Relaxed structures: K2ZrCl4Br2

In K2ZrCl4Br2, every Cl atom was replaced by F or I. Each began in the structure of K2ZrCl4Br2, and the atoms and the lattice relaxed within its symmetry.

K2ZrCl4Br2 (I4/m), relaxed in LDA (GPAW):
{"group": "I4/m", "cell": {"a": 6.77, "c": 10.335}, "sites": [["Br", "4e", 0, 0, 0.2531], ["Cl", "8h", 0.1834, 0.3082, 0], ["K", "4d", 0, 0.5, 0.25], ["Zr", "2a", 0, 0, 0]]}

K2ZrCl4Br2 (I4/m), relaxed in TM (VASP):
{"group": "I4/m", "cell": {"a": 6.94, "c": 10.61}, "sites": [["Br", "4e", 0, 0, 0.2497], ["Cl", "8h", 0.185, 0.3023, 0], ["K", "4d", 0, 0.5, 0.25], ["Zr", "2a", 0, 0, 0]]}

K2ZrF4Br2 (I4/mmm), relaxed in PBEsol (VASP):
{"group": "I4/mmm", "cell": {"a": 6.999, "c": 8.905}, "sites": [["Br", "4e", 0, 0, 0.298], ["F", "8i", 0, 0.2852, 0], ["K", "4d", 0, 0.5, 0.25], ["Zr", "2a", 0, 0, 0]]}

K2ZrF4Br2 (I4/mmm), relaxed in r2SCAN (VASP):
{"group": "I4/mmm", "cell": {"a": 6.979, "c": 8.971}, "sites": [["Br", "4e", 0, 0, 0.2973], ["F", "8i", 0, 0.2866, 0], ["K", "4d", 0, 0.5, 0.25], ["Zr", "2a", 0, 0, 0]]}

K2ZrF4Br2 (I4/mmm), relaxed in LDA (GPAW):
{"group": "I4/mmm", "cell": {"a": 6.721, "c": 8.709}, "sites": [["Br", "4e", 0, 0, 0.3025], ["F", "8i", 0, 0.2921, 0], ["K", "4d", 0, 0.5, 0.25], ["Zr", "2a", 0, 0, 0]]}

K2ZrI4Br2 (I4/m), unstable to distortion according to a learned potential, relaxed in PBEsol (VASP):
{"group": "I4/m", "cell": {"a": 7.887, "c": 11.053}, "sites": [["Br", "4e", 0, 0, 0.235], ["I", "8h", 0.1991, 0.7023, 0.5], ["K", "4d", 0, 0.5, 0.25], ["Zr", "2a", 0, 0, 0]]}

K2ZrI4Br2 (I4/m), unstable to distortion according to a learned potential, relaxed in r2SCAN (VASP):
{"group": "I4/m", "cell": {"a": 8.091, "c": 11.099}, "sites": [["Br", "4e", 0, 0, 0.2351], ["I", "8h", 0.2004, 0.2953, 0], ["K", "4d", 0, 0.5, 0.25], ["Zr", "2a", 0, 0, 0]]}

K2ZrI4Br2 (I4/m), unstable to distortion according to a learned potential, relaxed in LDA (GPAW):
{"group": "I4/m", "cell": {"a": 7.689, "c": 10.725}, "sites": [["Br", "4e", 0, 0, 0.2403], ["I", "8h", 0.1934, 0.7044, 0.5], ["K", "4d", 0, 0.5, 0.25], ["Zr", "2a", 0, 0, 0]]}

K2ZrI4Br2 (I4/m), unstable to distortion according to a learned potential, relaxed in TM (VASP):
{"group": "I4/m", "cell": {"a": 7.928, "c": 10.893}, "sites": [["Br", "4e", 0, 0, 0.2394], ["I", "8h", 0.204, 0.7077, 0.5], ["K", "4d", 0, 0.5, 0.25], ["Zr", "2a", 0, 0, 0]]}
